Relaxed structures from a DFT study of the reaction AsH3(g) → AsH2* + H* (dissociative adsorption) at the two atoms of one dimer (bare Ge and bare Ge) on clean Ge(001)-2×1, strained by +1.5% in its plane

They can include metastable forms and reference structures, such as a clean host or a free molecule. Learned potentials proposed many of the starting structures, and made any amorphous part.

A slab (Ge112H32), relaxed in r2SCAN+rVV10 with the first 64 atoms held:
144
Lattice="16.241 0 0 0 16.241 0 0 0 22.5" pbc="T T F"
H 2.03 0.848 6
H 6.09 0.848 6
H 10.151 0.848 6
H 14.211 0.848 6
H 2.03 3.212 6
H 6.09 3.212 6
H 10.151 3.212 6
H 14.211 3.212 6
H 2.03 4.908 6
H 6.09 4.908 6
H 10.151 4.908 6
H 14.211 4.908 6
H 2.03 7.272 6
H 6.09 7.272 6
H 10.151 7.272 6
H 14.211 7.272 6
H 2.03 8.969 6
H 6.09 8.969 6
H 10.151 8.969 6
H 14.211 8.969 6
H 2.03 11.333 6
H 6.09 11.333 6
H 10.151 11.333 6
H 14.211 11.333 6
H 2.03 13.029 6
H 6.09 13.029 6
H 10.151 13.029 6
H 14.211 13.029 6
H 2.03 15.393 6
H 6.09 15.393 6
H 10.151 15.393 6
H 14.211 15.393 6
Ge 2.03 2.03 6.987
Ge 6.09 2.03 6.987
Ge 10.151 2.03 6.987
Ge 14.211 2.03 6.987
Ge 2.03 6.09 6.987
Ge 6.09 6.09 6.987
Ge 10.151 6.09 6.987
Ge 14.211 6.09 6.987
Ge 2.03 10.151 6.987
Ge 6.09 10.151 6.987
Ge 10.151 10.151 6.987
Ge 14.211 10.151 6.987
Ge 2.03 14.211 6.987
Ge 6.09 14.211 6.987
Ge 10.151 14.211 6.987
Ge 14.211 14.211 6.987
Ge 0 2.03 8.387
Ge 4.06 2.03 8.387
Ge 8.12 2.03 8.387
Ge 12.181 2.03 8.387
Ge 0 6.09 8.387
Ge 4.06 6.09 8.387
Ge 8.12 6.09 8.387
Ge 12.181 6.09 8.387
Ge 0 10.151 8.387
Ge 4.06 10.151 8.387
Ge 8.12 10.151 8.387
Ge 12.181 10.151 8.387
Ge 0 14.211 8.387
Ge 4.06 14.211 8.387
Ge 8.12 14.211 8.387
Ge 12.181 14.211 8.387
Ge 4.125 0 9.778
Ge 8.108 0 9.784
Ge 12.246 0 9.778
Ge 16.229 0 9.784
Ge 4.073 4.06 9.783
Ge 8.055 4.061 9.778
Ge 12.193 4.06 9.784
Ge 16.176 4.061 9.778
Ge 4.125 8.12 9.778
Ge 8.108 8.121 9.784
Ge 12.246 8.12 9.778
Ge 16.229 8.121 9.784
Ge 4.072 12.181 9.784
Ge 8.055 12.181 9.778
Ge 12.193 12.18 9.783
Ge 16.176 12.181 9.778
Ge 2.068 0.001 11.08
Ge 10.189 -0.001 11.08
Ge 1.993 4.06 11.079
Ge 10.112 4.058 11.08
Ge 2.068 8.121 11.081
Ge 10.188 8.119 11.08
Ge 1.992 12.18 11.08
Ge 10.113 12.179 11.079
Ge 6.12 0 11.277
Ge 14.24 0 11.277
Ge 6.061 4.061 11.276
Ge 14.182 4.061 11.277
Ge 6.119 8.121 11.276
Ge 14.24 8.121 11.277
Ge 6.061 12.181 11.276
Ge 14.182 12.181 11.277
Ge 10.15 14.208 12.45
Ge 2.03 2.031 12.451
Ge 10.151 2.028 12.453
Ge 2.03 6.09 12.45
Ge 10.151 6.088 12.45
Ge 10.151 10.149 12.452
Ge 2.029 10.151 12.453
Ge 2.03 14.211 12.451
Ge 6.09 2.031 12.725
Ge 14.211 2.03 12.725
Ge 6.09 6.091 12.727
Ge 14.212 6.091 12.727
Ge 6.09 10.151 12.725
Ge 14.211 10.151 12.725
Ge 6.091 14.211 12.727
Ge 14.21 14.211 12.727
Ge 3.963 1.908 14.04
Ge 12.085 1.908 14.041
Ge 0.097 2.154 14.04
Ge 8.216 2.157 14.042
Ge 0.098 5.964 14.041
Ge 8.218 5.967 14.04
Ge 3.962 6.217 14.04
Ge 12.084 6.217 14.04
Ge 3.964 10.029 14.04
Ge 12.084 10.03 14.04
Ge 0.096 10.274 14.042
Ge 8.217 10.277 14.04
Ge 0.097 14.085 14.041
Ge 8.219 14.088 14.039
Ge 3.964 14.337 14.04
Ge 12.083 14.339 14.04
Ge 9.116 0.003 14.812
Ge 3.065 4.063 14.813
Ge 11.185 4.063 14.811
Ge 0.995 8.119 14.811
Ge 9.115 8.122 14.811
Ge 3.065 12.184 14.813
Ge 11.185 12.185 14.812
Ge 0.995 16.239 14.811
Ge 3.397 0.002 15.625
Ge 11.517 0.003 15.626
Ge 0.663 4.059 15.627
Ge 8.783 4.062 15.627
Ge 3.396 8.123 15.625
Ge 11.517 8.124 15.624
Ge 0.662 12.18 15.628
Ge 8.783 12.183 15.627

A slab (Ge112H32), relaxed in r2SCAN+rVV10 with the first 64 atoms held:
144
Lattice="16.241 0 0 0 16.241 0 0 0 25" pbc="T T F"
H 2.03 0.848 6
H 6.09 0.848 6
H 10.151 0.848 6
H 14.211 0.848 6
H 2.03 3.212 6
H 6.09 3.212 6
H 10.151 3.212 6
H 14.211 3.212 6
H 2.03 4.908 6
H 6.09 4.908 6
H 10.151 4.908 6
H 14.211 4.908 6
H 2.03 7.272 6
H 6.09 7.272 6
H 10.151 7.272 6
H 14.211 7.272 6
H 2.03 8.969 6
H 6.09 8.969 6
H 10.151 8.969 6
H 14.211 8.969 6
H 2.03 11.333 6
H 6.09 11.333 6
H 10.151 11.333 6
H 14.211 11.333 6
H 2.03 13.029 6
H 6.09 13.029 6
H 10.151 13.029 6
H 14.211 13.029 6
H 2.03 15.393 6
H 6.09 15.393 6
H 10.151 15.393 6
H 14.211 15.393 6
Ge 2.03 2.03 6.987
Ge 6.09 2.03 6.987
Ge 10.151 2.03 6.987
Ge 14.211 2.03 6.987
Ge 2.03 6.09 6.987
Ge 6.09 6.09 6.987
Ge 10.151 6.09 6.987
Ge 14.211 6.09 6.987
Ge 2.03 10.151 6.987
Ge 6.09 10.151 6.987
Ge 10.151 10.151 6.987
Ge 14.211 10.151 6.987
Ge 2.03 14.211 6.987
Ge 6.09 14.211 6.987
Ge 10.151 14.211 6.987
Ge 14.211 14.211 6.987
Ge 0 2.03 8.387
Ge 4.06 2.03 8.387
Ge 8.12 2.03 8.387
Ge 12.181 2.03 8.387
Ge 0 6.09 8.387
Ge 4.06 6.09 8.387
Ge 8.12 6.09 8.387
Ge 12.181 6.09 8.387
Ge 0 10.151 8.387
Ge 4.06 10.151 8.387
Ge 8.12 10.151 8.387
Ge 12.181 10.151 8.387
Ge 0 14.211 8.387
Ge 4.06 14.211 8.387
Ge 8.12 14.211 8.387
Ge 12.181 14.211 8.387
Ge 4.125 0 9.778
Ge 8.109 0 9.785
Ge 12.247 0.001 9.778
Ge 16.229 0 9.785
Ge 4.072 4.062 9.783
Ge 8.053 4.06 9.779
Ge 12.193 4.061 9.784
Ge 16.175 4.06 9.777
Ge 4.125 8.121 9.779
Ge 8.109 8.12 9.784
Ge 12.247 8.12 9.778
Ge 16.229 8.122 9.785
Ge 4.074 12.18 9.783
Ge 8.055 12.18 9.778
Ge 12.194 12.181 9.783
Ge 16.174 12.181 9.779
Ge 2.068 0.001 11.081
Ge 1.992 4.062 11.078
Ge 10.112 4.057 11.08
Ge 2.069 8.122 11.078
Ge 10.189 8.118 11.08
Ge 1.991 12.182 11.077
Ge 10.113 12.173 11.075
Ge 10.19 16.236 11.081
Ge 6.12 0.001 11.277
Ge 14.24 0.001 11.277
Ge 6.06 4.061 11.277
Ge 14.181 4.06 11.277
Ge 6.12 8.121 11.276
Ge 14.24 8.122 11.278
Ge 6.061 12.182 11.276
Ge 14.181 12.182 11.278
Ge 2.03 2.033 12.449
Ge 2.03 6.092 12.449
Ge 10.15 14.201 12.446
Ge 10.15 2.026 12.453
Ge 10.149 6.088 12.451
Ge 10.149 10.146 12.452
Ge 2.028 10.152 12.45
Ge 2.03 14.21 12.452
Ge 6.088 2.032 12.726
Ge 14.211 2.031 12.724
Ge 6.089 6.092 12.727
Ge 14.21 6.09 12.724
Ge 6.091 10.152 12.724
Ge 14.208 10.152 12.725
Ge 6.093 14.211 12.725
Ge 14.21 14.213 12.727
Ge 3.961 1.906 14.04
Ge 12.084 1.911 14.039
Ge 0.096 2.153 14.036
Ge 8.214 2.16 14.045
Ge 0.097 5.964 14.036
Ge 8.216 5.968 14.04
Ge 3.962 6.215 14.041
Ge 12.084 6.222 14.037
Ge 3.965 10.028 14.035
Ge 12.081 10.025 14.041
Ge 0.093 10.275 14.039
Ge 8.216 10.276 14.041
Ge 0.095 14.084 14.044
Ge 8.221 14.089 14.033
Ge 3.966 14.337 14.039
Ge 12.082 14.338 14.038
Ge 9.116 0.007 14.806
Ge 3.062 4.061 14.813
Ge 11.185 4.067 14.808
Ge 0.998 8.121 14.805
Ge 9.116 8.122 14.813
Ge 3.066 12.182 14.808
Ge 11.183 12.184 14.811
Ge 0.996 16.237 14.811
Ge 3.397 0 15.627
Ge 11.512 0.004 15.62
Ge 0.658 4.059 15.623
Ge 8.784 4.066 15.629
Ge 3.395 8.124 15.619
Ge 11.518 8.121 15.631
Ge 0.663 12.177 15.631
Ge 8.782 12.185 15.624

A slab (AsGe112H35), relaxed in r2SCAN+rVV10 with the first 64 atoms held:
148
Lattice="16.241 0 0 0 16.241 0 0 0 25" pbc="T T F"
H 2.03 0.848 6
H 6.09 0.848 6
H 10.151 0.848 6
H 14.211 0.848 6
H 2.03 3.212 6
H 6.09 3.212 6
H 10.151 3.212 6
H 14.211 3.212 6
H 2.03 4.908 6
H 6.09 4.908 6
H 10.151 4.908 6
H 14.211 4.908 6
H 2.03 7.272 6
H 6.09 7.272 6
H 10.151 7.272 6
H 14.211 7.272 6
H 2.03 8.969 6
H 6.09 8.969 6
H 10.151 8.969 6
H 14.211 8.969 6
H 2.03 11.333 6
H 6.09 11.333 6
H 10.151 11.333 6
H 14.211 11.333 6
H 2.03 13.029 6
H 6.09 13.029 6
H 10.151 13.029 6
H 14.211 13.029 6
H 2.03 15.393 6
H 6.09 15.393 6
H 10.151 15.393 6
H 14.211 15.393 6
Ge 2.03 2.03 6.987
Ge 6.09 2.03 6.987
Ge 10.151 2.03 6.987
Ge 14.211 2.03 6.987
Ge 2.03 6.09 6.987
Ge 6.09 6.09 6.987
Ge 10.151 6.09 6.987
Ge 14.211 6.09 6.987
Ge 2.03 10.151 6.987
Ge 6.09 10.151 6.987
Ge 10.151 10.151 6.987
Ge 14.211 10.151 6.987
Ge 2.03 14.211 6.987
Ge 6.09 14.211 6.987
Ge 10.151 14.211 6.987
Ge 14.211 14.211 6.987
Ge 0 2.03 8.387
Ge 4.06 2.03 8.387
Ge 8.12 2.03 8.387
Ge 12.181 2.03 8.387
Ge 0 6.09 8.387
Ge 4.06 6.09 8.387
Ge 8.12 6.09 8.387
Ge 12.181 6.09 8.387
Ge 0 10.151 8.387
Ge 4.06 10.151 8.387
Ge 8.12 10.151 8.387
Ge 12.181 10.151 8.387
Ge 0 14.211 8.387
Ge 4.06 14.211 8.387
Ge 8.12 14.211 8.387
Ge 12.181 14.211 8.387
Ge 4.128 -0.001 9.78
Ge 8.104 0.003 9.78
Ge 12.239 0 9.78
Ge 16.229 0.001 9.783
Ge 4.075 4.06 9.785
Ge 8.057 4.06 9.778
Ge 12.192 4.06 9.782
Ge 16.175 4.061 9.779
Ge 4.128 8.121 9.78
Ge 8.103 8.117 9.78
Ge 12.239 8.12 9.78
Ge 16.228 8.12 9.783
Ge 4.079 12.181 9.784
Ge 8.061 12.181 9.778
Ge 12.192 12.181 9.781
Ge 16.177 12.181 9.776
Ge 2.069 0.001 11.08
Ge 10.176 0.004 11.079
Ge 1.993 4.061 11.079
Ge 10.115 4.058 11.081
Ge 2.068 8.121 11.079
Ge 10.175 8.115 11.079
Ge 1.996 12.18 11.075
Ge 10.117 12.18 11.083
Ge 14.238 0.002 11.273
Ge 6.065 4.06 11.279
Ge 14.181 4.06 11.277
Ge 6.122 8.123 11.281
Ge 14.238 8.118 11.273
Ge 6.069 12.181 11.278
Ge 14.184 12.181 11.27
Ge 6.123 16.239 11.281
Ge 10.157 10.139 12.438
Ge 2.036 10.153 12.45
Ge 2.038 14.208 12.447
Ge 10.158 14.221 12.437
Ge 2.032 2.031 12.453
Ge 10.153 2.032 12.454
Ge 2.032 6.091 12.452
Ge 10.154 6.086 12.45
Ge 6.099 2.03 12.728
Ge 14.212 2.029 12.725
Ge 6.098 6.09 12.729
Ge 14.212 6.09 12.727
Ge 6.112 10.155 12.732
Ge 14.214 10.15 12.715
Ge 6.113 14.208 12.733
Ge 14.215 14.212 12.716
Ge 3.969 1.909 14.039
Ge 12.088 1.907 14.043
Ge 0.098 2.152 14.041
Ge 8.225 2.158 14.048
Ge 0.099 5.963 14.042
Ge 8.228 5.967 14.045
Ge 3.968 6.216 14.039
Ge 12.086 6.217 14.04
Ge 3.972 10.029 14.037
Ge 12.067 10.026 13.984
Ge 0.098 10.272 14.033
Ge 0.1 14.087 14.031
Ge 3.972 14.336 14.036
Ge 12.067 14.339 13.985
Ge 8.243 10.291 14.053
Ge 8.246 14.074 14.052
Ge 9.135 -0.001 14.796
Ge 3.068 4.062 14.814
Ge 11.183 4.062 14.82
Ge 1.002 8.119 14.809
Ge 9.135 8.128 14.794
Ge 3.074 12.183 14.823
Ge 1.001 16.239 14.809
Ge 11.283 12.183 14.961
Ge 3.402 0 15.621
Ge 0.665 4.057 15.629
Ge 8.783 4.063 15.629
Ge 3.402 8.124 15.623
Ge 11.524 8.141 15.595
Ge 0.662 12.18 15.614
Ge 11.526 16.225 15.598
Ge 8.788 12.182 15.686
H 14.132 12.177 16.861
As 12.642 12.167 17.099
H 12.549 11.001 18.04
H 12.539 13.295 18.086

A slab (AsGe112H35), relaxed in r2SCAN+rVV10 with the first 64 atoms held:
148
Lattice="16.241 0 0 0 16.241 0 0 0 25" pbc="T T F"
H 2.03 0.848 6
H 6.09 0.848 6
H 10.151 0.848 6
H 14.211 0.848 6
H 2.03 3.212 6
H 6.09 3.212 6
H 10.151 3.212 6
H 14.211 3.212 6
H 2.03 4.908 6
H 6.09 4.908 6
H 10.151 4.908 6
H 14.211 4.908 6
H 2.03 7.272 6
H 6.09 7.272 6
H 10.151 7.272 6
H 14.211 7.272 6
H 2.03 8.969 6
H 6.09 8.969 6
H 10.151 8.969 6
H 14.211 8.969 6
H 2.03 11.333 6
H 6.09 11.333 6
H 10.151 11.333 6
H 14.211 11.333 6
H 2.03 13.029 6
H 6.09 13.029 6
H 10.151 13.029 6
H 14.211 13.029 6
H 2.03 15.393 6
H 6.09 15.393 6
H 10.151 15.393 6
H 14.211 15.393 6
Ge 2.03 2.03 6.987
Ge 6.09 2.03 6.987
Ge 10.151 2.03 6.987
Ge 14.211 2.03 6.987
Ge 2.03 6.09 6.987
Ge 6.09 6.09 6.987
Ge 10.151 6.09 6.987
Ge 14.211 6.09 6.987
Ge 2.03 10.151 6.987
Ge 6.09 10.151 6.987
Ge 10.151 10.151 6.987
Ge 14.211 10.151 6.987
Ge 2.03 14.211 6.987
Ge 6.09 14.211 6.987
Ge 10.151 14.211 6.987
Ge 14.211 14.211 6.987
Ge 0 2.03 8.387
Ge 4.06 2.03 8.387
Ge 8.12 2.03 8.387
Ge 12.181 2.03 8.387
Ge 0 6.09 8.387
Ge 4.06 6.09 8.387
Ge 8.12 6.09 8.387
Ge 12.181 6.09 8.387
Ge 0 10.151 8.387
Ge 4.06 10.151 8.387
Ge 8.12 10.151 8.387
Ge 12.181 10.151 8.387
Ge 0 14.211 8.387
Ge 4.06 14.211 8.387
Ge 8.12 14.211 8.387
Ge 12.181 14.211 8.387
Ge 4.127 0 9.779
Ge 12.244 0 9.78
Ge 16.229 0 9.784
Ge 4.074 4.06 9.785
Ge 8.056 4.06 9.775
Ge 12.193 4.06 9.782
Ge 16.176 4.06 9.777
Ge 4.126 8.12 9.78
Ge 8.105 8.124 9.78
Ge 12.243 8.12 9.78
Ge 16.228 8.121 9.784
Ge 4.075 12.18 9.785
Ge 8.057 12.181 9.779
Ge 12.193 12.18 9.783
Ge 16.175 12.181 9.779
Ge 8.107 16.239 9.781
Ge 2.069 0.001 11.08
Ge 1.992 4.059 11.079
Ge 10.112 4.059 11.075
Ge 2.068 8.119 11.082
Ge 10.18 8.126 11.076
Ge 1.993 12.18 11.079
Ge 10.115 12.18 11.081
Ge 10.182 16.239 11.079
Ge 6.122 0 11.277
Ge 14.24 0 11.278
Ge 6.065 4.06 11.277
Ge 14.184 4.06 11.273
Ge 6.122 8.12 11.277
Ge 14.24 8.12 11.277
Ge 6.064 12.181 11.279
Ge 14.181 12.18 11.278
Ge 10.153 2.026 12.442
Ge 10.148 6.096 12.432
Ge 2.032 2.031 12.455
Ge 2.031 6.087 12.454
Ge 2.032 10.15 12.454
Ge 10.152 10.152 12.455
Ge 2.033 14.21 12.451
Ge 10.153 14.21 12.452
Ge 6.104 2.031 12.726
Ge 14.213 2.032 12.723
Ge 6.103 6.09 12.727
Ge 14.211 6.088 12.724
Ge 6.096 10.15 12.727
Ge 14.211 10.15 12.726
Ge 6.096 14.211 12.728
Ge 14.211 14.211 12.728
Ge 3.974 1.903 14.037
Ge 12.072 1.908 14.007
Ge 0.097 2.153 14.046
Ge 8.231 2.165 14.046
Ge 0.097 5.964 14.046
Ge 8.232 5.955 14.043
Ge 3.972 6.218 14.037
Ge 12.061 6.214 13.993
Ge 3.968 10.027 14.041
Ge 12.086 10.023 14.046
Ge 0.097 10.274 14.041
Ge 8.222 10.273 14.047
Ge 0.099 14.085 14.04
Ge 8.224 14.087 14.045
Ge 3.967 14.335 14.04
Ge 12.085 14.337 14.043
Ge 9.127 0.006 14.803
Ge 3.086 4.06 14.81
Ge 0.997 8.12 14.814
Ge 9.127 8.114 14.802
Ge 3.068 12.181 14.812
Ge 11.187 12.18 14.818
Ge 0.999 16.238 14.813
Ge 11.231 4.061 14.879
Ge 3.401 0 15.626
Ge 11.524 0.017 15.61
Ge 0.688 4.058 15.623
Ge 3.4 8.12 15.626
Ge 11.525 8.099 15.608
Ge 0.666 12.18 15.627
Ge 8.786 12.18 15.631
Ge 8.772 4.06 15.665
H 13.94 4.841 16.27
H 13.641 2.774 16.894
H 11.92 4.154 16.861
As 13.353 4.144 17.482

A slab (AsGe112H35), relaxed in r2SCAN+rVV10 with the first 64 atoms held:
148
Lattice="16.241 0 0 0 16.241 0 0 0 25" pbc="T T F"
H 2.03 0.848 6
H 6.09 0.848 6
H 10.151 0.848 6
H 14.211 0.848 6
H 2.03 3.212 6
H 6.09 3.212 6
H 10.151 3.212 6
H 14.211 3.212 6
H 2.03 4.908 6
H 6.09 4.908 6
H 10.151 4.908 6
H 14.211 4.908 6
H 2.03 7.272 6
H 6.09 7.272 6
H 10.151 7.272 6
H 14.211 7.272 6
H 2.03 8.969 6
H 6.09 8.969 6
H 10.151 8.969 6
H 14.211 8.969 6
H 2.03 11.333 6
H 6.09 11.333 6
H 10.151 11.333 6
H 14.211 11.333 6
H 2.03 13.029 6
H 6.09 13.029 6
H 10.151 13.029 6
H 14.211 13.029 6
H 2.03 15.393 6
H 6.09 15.393 6
H 10.151 15.393 6
H 14.211 15.393 6
Ge 2.03 2.03 6.987
Ge 6.09 2.03 6.987
Ge 10.151 2.03 6.987
Ge 14.211 2.03 6.987
Ge 2.03 6.09 6.987
Ge 6.09 6.09 6.987
Ge 10.151 6.09 6.987
Ge 14.211 6.09 6.987
Ge 2.03 10.151 6.987
Ge 6.09 10.151 6.987
Ge 10.151 10.151 6.987
Ge 14.211 10.151 6.987
Ge 2.03 14.211 6.987
Ge 6.09 14.211 6.987
Ge 10.151 14.211 6.987
Ge 14.211 14.211 6.987
Ge 0 2.03 8.387
Ge 4.06 2.03 8.387
Ge 8.12 2.03 8.387
Ge 12.181 2.03 8.387
Ge 0 6.09 8.387
Ge 4.06 6.09 8.387
Ge 8.12 6.09 8.387
Ge 12.181 6.09 8.387
Ge 0 10.151 8.387
Ge 4.06 10.151 8.387
Ge 8.12 10.151 8.387
Ge 12.181 10.151 8.387
Ge 0 14.211 8.387
Ge 4.06 14.211 8.387
Ge 8.12 14.211 8.387
Ge 12.181 14.211 8.387
Ge 4.126 0 9.779
Ge 8.108 0 9.784
Ge 12.244 0 9.779
Ge 16.226 0 9.785
Ge 4.073 4.06 9.784
Ge 8.058 4.061 9.78
Ge 12.197 4.057 9.779
Ge 16.175 4.061 9.78
Ge 4.125 8.121 9.776
Ge 8.109 8.121 9.782
Ge 12.246 8.121 9.775
Ge 16.226 8.121 9.785
Ge 4.072 12.181 9.784
Ge 8.057 12.18 9.78
Ge 12.194 12.182 9.782
Ge 16.173 12.18 9.78
Ge 2.067 0.001 11.079
Ge 10.186 0 11.082
Ge 1.992 4.062 11.082
Ge 10.123 4.052 11.075
Ge 2.068 8.122 11.079
Ge 10.19 8.12 11.073
Ge 1.991 12.179 11.081
Ge 10.119 12.182 11.08
Ge 6.12 0 11.277
Ge 14.237 0 11.279
Ge 6.061 4.06 11.276
Ge 14.179 4.061 11.279
Ge 6.118 8.121 11.272
Ge 14.236 8.12 11.278
Ge 6.06 12.181 11.277
Ge 14.178 12.18 11.279
Ge 10.156 6.083 12.429
Ge 10.149 10.151 12.443
Ge 2.028 2.03 12.453
Ge 10.149 2.028 12.456
Ge 2.028 6.094 12.454
Ge 2.027 10.149 12.456
Ge 2.027 14.211 12.451
Ge 10.149 14.212 12.452
Ge 6.09 2.031 12.725
Ge 14.204 2.031 12.728
Ge 6.089 6.093 12.721
Ge 14.197 6.092 12.73
Ge 6.087 10.149 12.721
Ge 14.196 10.149 12.729
Ge 6.089 14.211 12.727
Ge 14.204 14.211 12.729
Ge 3.964 1.906 14.04
Ge 12.078 1.907 14.049
Ge 0.092 2.154 14.041
Ge 8.213 2.159 14.045
Ge 0.089 5.965 14.038
Ge 8.24 5.967 13.985
Ge 3.964 6.217 14.045
Ge 12.066 6.226 14.047
Ge 3.964 10.027 14.045
Ge 0.087 10.277 14.039
Ge 8.227 10.275 14.006
Ge 0.093 14.086 14.04
Ge 8.215 14.086 14.042
Ge 3.962 14.337 14.039
Ge 12.077 14.336 14.046
Ge 12.069 10.014 14.051
Ge 0.992 0 14.812
Ge 9.112 0.002 14.819
Ge 3.063 4.06 14.812
Ge 11.172 4.066 14.803
Ge 0.979 8.121 14.813
Ge 3.062 12.183 14.811
Ge 11.174 12.175 14.802
Ge 9.061 8.119 14.881
Ge 3.395 0.001 15.627
Ge 11.513 0 15.633
Ge 0.661 4.061 15.625
Ge 8.774 4.087 15.605
Ge 3.379 8.124 15.626
Ge 0.66 12.18 15.626
Ge 8.776 12.165 15.608
Ge 11.521 8.118 15.673
H 6.377 7.295 16.278
H 8.412 7.96 16.856
H 6.703 9.359 16.892
As 6.982 7.99 17.484
